Relaxed structures: Ibam Ba2ZnSb2(110) on R-3m RbSmO2(10-14)

1 cell of Ba2ZnSb2(110) on 2 of RbSmO2(10-14), with [001] along [1-210]; the film is strained by +2.5% and −3.1% in the plane and +0.8% along its normal. The learned potential PET-MAD placed the film on the substrate, for up to three pairs of terminations. DFT then relaxed up to 6 Å on each side of the interface, with the rest of the substrate held and the rest of the film rigid, and the same atoms of each slab alone.

The strained slab of Ibam Ba2ZnSb2(110) alone (16 Ba, 16 Sb and 8 Zn atoms), relaxed in r2SCAN+rVV10:
40
Lattice="-7.1441 0 0 -3.572 -7.7012 0 0 0 38.4" pbc="T T F"
Ba -5.36 -2.171 6.931
Sb -1.782 -2.199 7.508
Ba -5.359 -6.603 8.524
Sb -8.927 -7.2 8.868
Zn -7.18 -1.479 9.537
Zn -3.535 -1.482 9.535
Sb -5.359 -3.51 10.116
Ba -8.93 -4.139 10.49
Sb -1.786 -0.739 11.545
Ba -5.356 -0.707 12.286
Ba -5.355 -5.313 13.167
Sb -8.929 -5.314 13.95
Ba -1.784 -1.96 14.896
Sb -5.356 -2.571 15.341
Zn -7.137 -4.592 15.962
Zn -3.575 -4.588 15.965
Sb -5.355 -6.609 16.585
Ba -8.928 -7.219 17.03
Sb -8.927 -3.867 17.977
Ba -5.356 -3.869 18.761
Ba -1.783 -0.774 19.642
Sb -5.357 -0.776 20.425
Ba -8.928 -5.123 21.372
Sb -5.356 -5.734 21.817
Zn -3.565 -0.053 22.437
Zn -7.147 -0.049 22.441
Sb -1.783 -2.07 23.061
Ba -5.356 -2.681 23.506
Sb -8.927 -7.029 24.452
Ba -5.356 -7.032 25.236
Ba -8.927 -3.937 26.118
Sb -5.357 -3.9 26.861
Ba -5.355 -0.487 27.889
Sb -1.786 -1.15 28.278
Zn -7.096 -3.16 28.846
Zn -3.621 -3.162 28.846
Sb -8.931 -5.129 29.523
Ba -5.356 -5.752 29.872
Sb -5.356 -2.432 30.891
Ba -1.786 -2.476 31.459
